Relaxed surfaces of DyV2Ga4 (I4/mmm)

Miller indices refer to the conventional cell with roughly a = 6.6 Å, c = 5.2 Å. A slab's termination, or an adsorbate's site, needn't be the most stable one. Unless it was free, the lattice is the bulk crystal's, which may come from another functional.

A (101) slab (6 Dy, 24 Ga and 12 V atoms, net moment 2.6 μB), relaxed in r2SCAN:
42
Lattice="6.6024 0 0 0 8.467 0 0 0 27.7404" pbc="T T F"
Dy 3.301 8.012 7.824
Ga 1.752 1.937 8.783
Ga 4.85 1.937 8.783
V 3.301 4.201 8.84
Ga 1.324 6.129 8.843
Ga 5.278 6.129 8.843
V 0 8.425 8.827
Ga 1.25 4.04 10.478
Ga 5.352 4.04 10.478
Ga 2.035 8.267 10.552
Ga 4.568 8.267 10.552
V 0 1.573 10.842
V 3.301 5.806 10.787
Dy 3.301 2.42 11.645
Dy 0 6.643 11.736
V 0 3.246 12.827
V 3.301 7.452 12.867
Ga 1.312 0.871 13.093
Ga 5.291 0.871 13.093
Ga 2.008 5.07 13.056
Ga 4.594 5.07 13.056
Ga 1.989 3.022 14.648
Ga 4.613 3.022 14.648
Ga 1.293 7.29 14.685
Ga 5.309 7.29 14.685
V 3.301 0.647 14.914
V 0 4.907 14.873
Dy 3.301 5.717 16.004
Dy 0 1.473 16.096
V 3.301 2.319 16.899
V 0 6.553 16.954
Ga 1.267 4.093 17.189
Ga 5.336 4.093 17.189
Ga 2.051 8.32 17.262
Ga 4.551 8.32 17.262
V 3.301 3.935 18.913
Ga 1.977 6.231 18.898
Ga 4.625 6.231 18.898
V 0 8.159 18.9
Ga 1.549 1.955 18.958
Ga 5.053 1.955 18.958
Dy 0 4.347 19.916

A (101) slab (6 Dy, 24 Ga and 12 V atoms), relaxed in r2SCAN:
42
Lattice="6.6024 0 0 0 8.467 0 0 0 26.1215" pbc="T T F"
Ga 2.054 1.806 7.661
Ga 4.548 1.806 7.661
Ga 1.247 6.04 7.661
Ga 5.355 6.04 7.661
V 0 3.53 7.975
V 3.301 7.764 7.975
Dy 0 0.099 8.732
Dy 3.301 4.333 8.732
V 3.301 0.824 9.988
V 0 5.058 9.988
Ga 1.338 2.721 10.186
Ga 5.264 2.721 10.186
Ga 1.963 6.954 10.186
Ga 4.639 6.954 10.186
Ga 1.279 0.667 11.787
Ga 5.324 0.667 11.787
Ga 2.022 4.901 11.787
Ga 4.58 4.901 11.787
V 3.301 2.48 12.058
V 0 6.713 12.058
Dy 0 3.319 13.061
Dy 3.301 7.552 13.061
V 3.301 4.158 14.063
V 0 8.391 14.063
Ga 2.022 1.737 14.334
Ga 4.58 1.737 14.334
Ga 1.279 5.97 14.334
Ga 5.324 5.97 14.334
Ga 1.338 3.917 15.936
Ga 5.264 3.917 15.936
Ga 1.963 8.15 15.936
Ga 4.639 8.15 15.936
V 0 1.579 16.133
V 3.301 5.813 16.133
Dy 3.301 2.305 17.39
Dy 0 6.538 17.39
V 0 3.107 18.147
V 3.301 7.341 18.147
Ga 1.247 0.598 18.461
Ga 5.355 0.598 18.461
Ga 2.054 4.831 18.461
Ga 4.548 4.831 18.461

A (110) slab (6 Dy, 24 Ga and 12 V atoms), relaxed in r2SCAN with the first 14 atoms held:
42
Lattice="5.3008 0 0 0 9.3372 0 0 0 27.5173" pbc="T T F"
Ga 0 0 12.339
Ga 2.65 4.669 12.339
V 1.325 2.334 12.844
V 3.976 2.334 12.844
V 1.325 7.003 12.844
V 3.976 7.003 12.844
Ga 2.65 0 13.35
Ga 0 4.669 13.35
Dy 0 0 15.179
Ga 2.65 1.829 15.179
Ga 0 2.84 15.179
Dy 2.65 4.669 15.179
Ga 0 6.497 15.179
Ga 2.65 7.509 15.179
Ga 2.65 0 7.541
Ga 0 4.669 7.541
Ga 0 0 8.135
Ga 2.65 4.669 8.135
V 1.325 2.334 8.297
V 3.976 2.334 8.297
V 1.325 7.003 8.297
V 3.976 7.003 8.297
Dy 2.65 0 10.44
Dy 0 4.669 10.44
Ga 0 1.766 10.51
Ga 2.65 2.903 10.51
Ga 2.65 6.434 10.51
Ga 0 7.572 10.51
Ga 2.65 0 17.032
Ga 0 4.669 17.032
V 1.325 2.334 17.479
V 3.976 2.334 17.479
V 1.325 7.003 17.479
V 3.976 7.003 17.479
Ga 0 0 18.035
Ga 2.65 4.669 18.035
Ga 0 1.767 19.849
Ga 2.65 2.902 19.849
Ga 2.65 6.435 19.849
Ga 0 7.571 19.849
Dy 2.65 0 19.929
Dy 0 4.669 19.929

A (001) slab (4 Dy, 16 Ga and 8 V atoms, net moment 3.2 μB), relaxed in r2SCAN:
28
Lattice="6.6024 0 0 0 6.6024 0 0 0 25.9417" pbc="T T F"
V 3.301 0 8.069
Dy 0 0 8.858
Ga 1.997 2.045 9.065
Ga 4.606 2.045 9.065
Ga 1.997 4.557 9.065
Ga 4.606 4.557 9.065
V 0 3.301 10.321
V 3.301 0 10.416
Ga 1.28 1.284 11.598
Ga 5.322 1.284 11.598
Ga 1.28 5.318 11.598
Ga 5.322 5.318 11.598
Dy 3.301 3.301 11.709
V 0 3.301 12.928
V 3.301 0 13.014
Dy 0 0 14.232
Ga 2.021 2.017 14.344
Ga 4.581 2.017 14.344
Ga 2.021 4.586 14.344
Ga 4.581 4.586 14.344
V 0 3.301 15.526
V 3.301 0 15.621
Ga 1.305 1.256 16.876
Ga 5.298 1.256 16.876
Ga 1.305 5.346 16.876
Ga 5.298 5.346 16.876
Dy 3.301 3.301 17.083
V 0 3.301 17.872

A (112) slab (10 Dy, 40 Ga and 20 V atoms), relaxed in r2SCAN:
70
Lattice="9.3372 0 0 0 10.737 0 0 0 26.3651" pbc="T T F"
Ga 4.669 1.897 7.737
Ga 4.669 7.265 7.737
Ga 2.867 0.108 8.469
Ga 6.47 0.108 8.469
Ga 2.867 5.476 8.469
Ga 6.47 5.476 8.469
Dy 0 0.025 8.57
Dy 0 5.393 8.57
V 2.367 2.747 8.708
V 6.97 2.747 8.708
V 2.367 8.116 8.708
V 6.97 8.116 8.708
Ga 4.669 3.925 9.45
Ga 4.669 9.294 9.45
Ga 0 2.882 9.88
Ga 0 8.251 9.88
Dy 4.669 1.363 10.819
Dy 4.669 6.732 10.819
Ga 1.813 1.305 10.884
Ga 7.525 1.305 10.884
V 2.322 3.998 10.898
V 7.016 3.998 10.898
Ga 1.813 6.674 10.884
Ga 7.525 6.674 10.884
V 2.322 9.366 10.898
V 7.016 9.366 10.898
Ga 0 5.087 11.776
Ga 0 10.455 11.776
Ga 4.669 4.246 12.283
Ga 4.669 9.615 12.283
Dy 0 2.617 13.183
Ga 2.859 2.617 13.183
Ga 6.478 2.617 13.183
V 2.321 5.301 13.183
V 7.017 5.301 13.183
Dy 0 7.986 13.183
Ga 2.859 7.986 13.183
Ga 6.478 7.986 13.183
V 2.321 10.67 13.183
V 7.017 10.67 13.183
Ga 4.669 0.988 14.082
Ga 4.669 6.356 14.082
Ga 0 0.147 14.589
Ga 0 5.516 14.589
V 2.322 1.236 15.467
V 7.016 1.236 15.467
Ga 1.813 3.929 15.482
Dy 4.669 3.871 15.547
Ga 7.525 3.929 15.482
V 2.322 6.605 15.467
V 7.016 6.605 15.467
Dy 4.669 9.24 15.547
Ga 1.813 9.297 15.482
Ga 7.525 9.297 15.482
Ga 0 2.352 16.485
Ga 0 7.72 16.485
Ga 4.669 1.309 16.915
Ga 4.669 6.677 16.915
V 2.367 2.487 17.657
V 6.97 2.487 17.657
V 2.367 7.855 17.657
V 6.97 7.855 17.657
Dy 0 5.21 17.795
Dy 0 10.578 17.795
Ga 2.867 5.126 17.896
Ga 6.47 5.126 17.896
Ga 2.867 10.495 17.896
Ga 6.47 10.495 17.896
Ga 4.669 3.337 18.628
Ga 4.669 8.706 18.628

A (321) slab (12 Dy, 48 Ga and 24 V atoms, net moment 0.6 μB), relaxed in r2SCAN:
84
Lattice="10.737 0 0 1.1741 12.4342 0 0 0 25.7249" pbc="T T F"
Dy 10.202 12.115 7.767
Ga 7.506 10.849 8.209
Ga 2.062 10.859 8.219
V 4.092 4.702 8.334
V 9.449 4.699 8.344
Ga 10.801 2.343 8.385
Ga 5.515 2.388 8.396
Ga 1.389 4.815 8.394
Ga 6.784 4.824 8.435
Ga 5.482 9.151 8.844
Ga 10.752 9.194 8.849
V 8.149 2.638 9.115
V 2.783 2.677 9.09
Dy 2.617 7.797 9.168
Dy 8.008 7.809 9.2
Ga 4.099 0.488 9.818
Ga 5.196 6.576 9.818
Ga 10.55 6.562 9.831
V 1.373 0.507 9.85
V 6.808 0.498 9.864
Ga 3.865 10.57 10.101
Ga 9.254 10.59 10.298
Ga 9.463 0.709 10.357
Ga 2.853 4.829 10.631
Ga 8.245 4.802 10.667
V 1.207 10.821 10.786
V 6.594 10.798 10.807
Dy 10.793 3.537 11.078
Dy 5.381 3.559 11.058
V 5.303 8.679 11.579
V 10.667 8.676 11.59
Ga 2.564 2.155 11.661
Ga 7.844 2.197 11.717
Ga 1.325 6.402 11.926
Ga 6.684 6.372 11.937
Ga 2.614 8.811 11.927
Ga 7.976 8.793 11.974
Ga 0.296 0.552 12.35
Ga 5.593 0.604 12.258
V 4.012 6.518 12.404
V 9.384 6.514 12.435
Dy 3.976 11.641 12.768
Dy 9.244 11.694 12.957
V 2.661 4.386 13.29
V 8.034 4.383 13.321
Ga 1.013 10.349 13.375
Ga 6.453 10.297 13.467
Ga 4.07 2.107 13.751
Ga 9.431 2.09 13.798
Ga 5.362 4.528 13.788
Ga 10.721 4.499 13.799
Ga 4.202 8.704 14.008
V 1.378 2.225 14.135
V 6.743 2.222 14.146
Ga 9.481 8.746 14.064
Dy 1.253 7.364 14.647
Dy 6.665 7.342 14.667
V 0.101 0.079 14.938
V 5.451 0.103 14.918
Ga 3.8 6.099 15.058
Ga 9.193 6.072 15.094
Ga 2.791 0.31 15.427
Ga 2.583 10.192 15.368
Ga 8.181 0.331 15.624
Ga 1.496 4.338 15.894
Ga 6.85 4.325 15.907
V 5.237 10.402 15.861
Ga 7.947 10.412 15.907
V 10.672 10.393 15.875
Dy 4.037 3.091 16.525
Dy 9.429 3.104 16.557
V 9.262 8.224 16.635
V 3.896 8.262 16.61
Ga 1.293 1.707 16.876
Ga 6.564 1.75 16.881
Ga 5.261 6.076 17.29
Ga 10.656 6.085 17.331
Ga 6.531 8.513 17.329
Ga 1.245 8.558 17.34
V 2.597 6.202 17.38
V 7.954 6.198 17.391
Ga 9.983 0.042 17.506
Ga 4.539 0.052 17.516
Dy 3.018 11.22 17.958

A (211) slab (8 Dy, 32 Ga and 16 V atoms), relaxed in r2SCAN:
56
Lattice="8.467 0 0 1.8298 10.5799 0 0 0 24.6477" pbc="T T F"
Ga 1.61 2.322 7.671
Ga 2.524 7.612 7.671
V 6.023 4.452 8.025
V 6.938 9.742 8.025
Ga 5.683 1.752 8.074
Ga 6.598 7.042 8.074
Dy 0.047 0.02 8.227
Dy 0.962 5.31 8.227
Ga 3.551 3.56 8.518
Ga 4.465 8.85 8.518
V 3.41 0.778 9.172
Ga 7.877 2.994 9.172
V 4.325 6.067 9.172
Ga 8.792 8.284 9.172
Ga 5.843 0.222 10.276
Ga 6.758 5.512 10.276
V 1.772 2.391 10.422
V 2.687 7.681 10.422
Ga 2.435 5.004 10.746
Ga 3.35 10.294 10.746
Dy 5.16 3.213 10.928
Dy 6.075 8.503 10.928
Ga 7.865 1.435 11.259
Ga 8.78 6.725 11.259
V 8.555 4.035 11.69
V 9.47 9.325 11.69
Ga 3.564 0.972 11.845
Ga 4.479 6.262 11.845
Ga 2.499 3.427 12.803
Ga 3.414 8.717 12.803
V 5.975 0.364 12.958
V 6.89 5.654 12.958
Ga 6.665 2.965 13.389
Ga 7.58 8.255 13.389
Dy 0.903 1.187 13.72
Dy 1.818 6.477 13.72
Ga 4.543 4.686 13.902
Ga 5.458 9.976 13.902
V 4.291 2.008 14.226
V 5.206 7.298 14.226
Ga 8.687 4.177 14.371
Ga 9.602 9.467 14.371
Ga 6.653 1.406 15.476
V 2.653 3.622 15.476
Ga 7.568 6.695 15.476
V 3.568 8.912 15.476
Ga 2.513 0.839 16.129
Ga 3.428 6.129 16.129
Dy 6.016 4.379 16.42
Dy 6.931 9.669 16.42
Ga 8.848 2.648 16.573
V 0.955 5.238 16.622
Ga 9.762 7.938 16.573
V 1.87 10.528 16.622
Ga 4.454 2.078 16.976
Ga 5.369 7.368 16.976

A (301) slab (12 Dy, 48 Ga and 24 V atoms), relaxed in r2SCAN:
84
Lattice="6.6024 0 0 0 17.2186 0 0 0 26.5192" pbc="T T F"
Ga 1.962 4.04 7.937
Ga 4.64 4.04 7.937
V 3.301 8.464 7.861
Ga 1.339 12.649 7.937
Ga 5.263 12.649 7.937
V 0 17.073 7.861
Dy 3.301 1.184 7.956
Dy 0 9.793 7.956
Ga 1.227 6.835 8.164
Ga 5.375 6.835 8.164
Ga 2.074 15.444 8.164
Ga 4.528 15.444 8.164
V 0 2.327 8.777
V 3.301 10.937 8.777
V 0 4.85 9.684
V 3.301 13.46 9.684
Ga 1.376 0.396 10.017
Ga 5.226 0.396 10.017
Dy 3.301 6.05 10.011
Ga 1.925 9.005 10.017
Ga 4.677 9.005 10.017
Dy 0 14.659 10.011
Ga 2.039 3.116 10.385
Ga 4.563 3.116 10.385
Ga 1.262 11.726 10.385
Ga 5.341 11.726 10.385
V 0 7.263 10.759
V 3.301 15.873 10.759
V 3.301 1.124 11.772
V 0 9.733 11.772
Ga 1.323 5.3 12.038
Ga 5.28 5.3 12.038
Ga 1.979 13.909 12.038
Ga 4.624 13.909 12.038
Dy 0 2.353 12.231
Dy 3.301 10.963 12.231
Ga 2.016 8.014 12.399
Ga 4.586 8.014 12.399
Ga 1.285 16.623 12.399
Ga 5.318 16.623 12.399
V 3.301 3.583 12.758
V 0 12.192 12.758
V 3.301 6.041 13.761
V 0 14.65 13.761
Ga 2.016 1.61 14.12
Ga 4.586 1.61 14.12
Ga 1.285 10.219 14.12
Ga 5.318 10.219 14.12
Dy 0 7.27 14.288
Dy 3.301 15.88 14.288
Ga 1.323 4.324 14.481
Ga 5.28 4.324 14.481
Ga 1.979 12.933 14.481
Ga 4.624 12.933 14.481
V 3.301 8.5 14.747
V 0 17.109 14.747
V 0 2.36 15.76
V 3.301 10.97 15.76
Ga 2.039 6.507 16.134
Ga 4.563 6.507 16.134
Ga 1.262 15.117 16.134
Ga 5.341 15.117 16.134
Ga 1.925 0.618 16.502
Ga 4.677 0.618 16.502
Dy 3.301 3.574 16.508
Ga 1.376 9.228 16.502
Ga 5.226 9.228 16.502
Dy 0 12.183 16.508
V 0 4.773 16.835
V 3.301 13.383 16.835
V 0 7.296 17.742
V 3.301 15.906 17.742
Ga 1.227 2.789 18.355
Ga 5.375 2.789 18.355
Ga 2.074 11.398 18.355
Ga 4.528 11.398 18.355
Ga 1.962 5.584 18.582
Ga 4.64 5.584 18.582
Dy 3.301 8.44 18.563
Ga 1.339 14.193 18.582
Ga 5.263 14.193 18.582
Dy 0 17.049 18.563
V 3.301 1.16 18.658
V 0 9.769 18.658

A (103) slab (14 Dy, 56 Ga and 28 V atoms, net moment 0.6 μB), relaxed in r2SCAN:
98
Lattice="6.6024 0 0 0 20.5043 0 0 0 27.2881" pbc="T T F"
Dy 0 0.332 7.811
V 0 3.627 8.347
Ga 1.376 8.523 8.313
Ga 5.226 8.523 8.313
Ga 1.994 18.721 8.33
Ga 4.609 18.721 8.33
V 3.301 13.933 8.389
Ga 1.271 5.954 8.829
Ga 5.332 5.954 8.829
Ga 2 16.2 8.87
Ga 4.603 16.2 8.87
V 3.301 0.36 9.043
V 0 10.608 9.094
Dy 3.301 3.92 9.184
Dy 0 14.133 9.245
V 3.301 7.428 9.75
V 0 17.739 9.773
Ga 1.346 1.973 9.93
Ga 5.256 1.973 9.93
Ga 2 12.184 9.854
Ga 4.603 12.184 9.854
Ga 2.03 9.726 10.619
Ga 4.573 9.726 10.619
Ga 1.287 19.982 10.638
Ga 5.315 19.982 10.638
V 0 4.213 10.717
V 3.301 14.512 10.7
Dy 0 7.768 11.064
Dy 3.301 18.01 11.09
Ga 2.02 5.805 11.544
Ga 4.582 5.805 11.544
V 3.301 1.032 11.567
V 0 11.28 11.553
Ga 1.275 16.075 11.568
Ga 5.327 16.075 11.568
Ga 2.029 3.321 12.25
Ga 4.573 3.321 12.25
Ga 1.274 13.575 12.199
Ga 5.328 13.575 12.199
V 3.301 8.078 12.363
V 0 18.346 12.383
Dy 0 1.396 12.804
Dy 3.301 11.663 12.781
V 0 4.89 13.214
V 3.301 15.139 13.233
Ga 1.308 9.677 13.296
Ga 5.295 9.677 13.296
Ga 2 19.937 13.342
Ga 4.602 19.937 13.342
Ga 1.301 7.182 13.946
Ga 5.302 7.182 13.946
Ga 1.993 17.442 13.992
Ga 4.609 17.442 13.992
V 3.301 1.725 14.074
V 0 11.98 14.055
Dy 3.301 5.219 14.484
Dy 0 15.456 14.507
V 3.301 8.773 14.905
V 0 19.041 14.925
Ga 1.272 3.294 15.038
Ga 5.331 3.294 15.038
Ga 2.027 13.544 15.089
Ga 4.576 13.544 15.089
Ga 1.281 0.809 15.744
Ga 5.321 0.809 15.744
V 0 5.583 15.722
Ga 2.026 11.045 15.72
Ga 4.577 11.045 15.72
V 3.301 15.839 15.735
Dy 0 9.109 16.198
Dy 3.301 19.351 16.225
V 3.301 2.402 16.571
Ga 2.014 7.137 16.65
Ga 4.589 7.137 16.65
V 0 12.608 16.588
Ga 1.271 17.393 16.669
Ga 5.331 17.393 16.669
Ga 1.955 4.642 17.359
Ga 4.647 4.642 17.359
Ga 1.301 14.935 17.434
Ga 5.301 14.935 17.434
V 3.301 9.38 17.515
V 0 19.692 17.538
Dy 3.301 12.986 18.043
Dy 0 2.695 18.105
V 0 6.255 18.245
V 3.301 16.511 18.194
Ga 1.301 10.919 18.418
Ga 5.301 10.919 18.418
Ga 2.03 0.661 18.459
Ga 4.572 0.661 18.459
V 3.301 2.988 18.941
V 0 13.186 18.899
Ga 1.308 8.398 18.958
Ga 5.295 8.398 18.958
Ga 1.925 18.596 18.975
Ga 4.677 18.596 18.975
Dy 3.301 6.283 19.477

A (312) slab (14 Dy, 56 Ga and 28 V atoms), relaxed in r2SCAN:
98
Lattice="10.737 0 0 5.234 13.1219 0 0 0 27.1761" pbc="T T F"
Ga 2.7 0.978 7.716
Ga 8.069 0.978 7.716
Ga 1.11 2.743 8.309
Ga 6.478 2.743 8.309
Dy 10.484 13.041 8.464
Dy 15.853 13.041 8.464
V 3.908 3.217 8.735
V 9.276 3.217 8.735
V 6.612 9.895 8.866
V 11.981 9.895 8.866
Ga 9.326 10.026 8.901
Ga 14.694 10.026 8.901
Ga 4.078 5.86 9.244
Ga 9.447 5.86 9.244
Ga 7.691 12.161 9.59
Ga 13.059 12.161 9.59
Ga 7.969 7.799 9.771
Ga 13.338 7.799 9.771
Dy 6.686 5.023 10.072
Dy 12.054 5.023 10.072
V 2.705 1.683 10.368
V 8.074 1.683 10.368
V 5.328 8.228 10.374
V 10.697 8.228 10.374
Ga 5.36 1.952 10.628
Ga 10.729 1.952 10.628
Ga 5.462 10.874 10.978
Ga 10.83 10.874 10.978
Ga 3.752 3.981 11.316
Ga 9.12 3.981 11.316
Ga 9.272 12.801 11.557
Ga 14.641 12.801 11.557
Dy 7.991 9.851 11.848
Dy 13.359 9.851 11.848
V 4.018 6.624 11.948
V 9.387 6.624 11.948
V 1.37 0.05 11.982
V 6.738 0.05 11.982
Ga 6.697 6.913 12.275
Ga 12.066 6.913 12.275
Ga 1.567 2.723 12.569
Ga 6.935 2.723 12.569
Ga 5.103 8.89 12.973
Ga 10.471 8.89 12.973
Ga 5.382 4.664 13.24
Ga 10.751 4.664 13.24
Dy 4.06 1.703 13.588
Dy 9.428 1.703 13.588
V 2.7 4.983 13.599
V 8.068 4.983 13.599
V 5.286 11.544 13.577
V 10.654 11.544 13.577
Ga 7.972 11.863 13.936
Ga 13.34 11.863 13.936
Ga 8.251 7.637 14.203
Ga 13.62 7.637 14.203
Ga 1.185 0.682 14.607
Ga 6.553 0.682 14.607
Ga 6.657 9.614 14.901
Ga 12.025 9.614 14.901
V 1.382 3.356 15.194
V 6.75 3.356 15.194
V 3.967 9.903 15.228
V 9.336 9.903 15.228
Dy 5.363 6.676 15.328
Dy 10.732 6.676 15.328
Ga 4.082 3.726 15.619
Ga 9.45 3.726 15.619
Ga 9.602 12.546 15.86
Ga 14.971 12.546 15.86
Ga 2.524 5.653 16.198
Ga 7.892 5.653 16.198
Ga 2.76 1.453 16.548
Ga 8.128 1.453 16.548
V 5.415 1.722 16.808
V 10.783 1.722 16.808
V 8.026 8.3 16.802
V 13.394 8.3 16.802
Dy 6.668 11.504 17.104
Dy 12.037 11.504 17.104
Ga 5.385 8.728 17.405
Ga 10.753 8.728 17.405
Ga 5.663 4.366 17.586
Ga 11.032 4.366 17.586
Ga 9.276 10.667 17.932
Ga 14.644 10.667 17.932
Ga 4.028 6.501 18.275
Ga 9.397 6.501 18.275
V 6.742 6.632 18.31
V 12.11 6.632 18.31
V 4.212 0.188 18.441
V 9.581 0.188 18.441
Dy 2.87 3.486 18.712
Dy 8.238 3.486 18.712
Ga 1.642 0.662 18.867
Ga 7.01 0.662 18.867
Ga 5.42 2.427 19.46
Ga 10.788 2.427 19.46
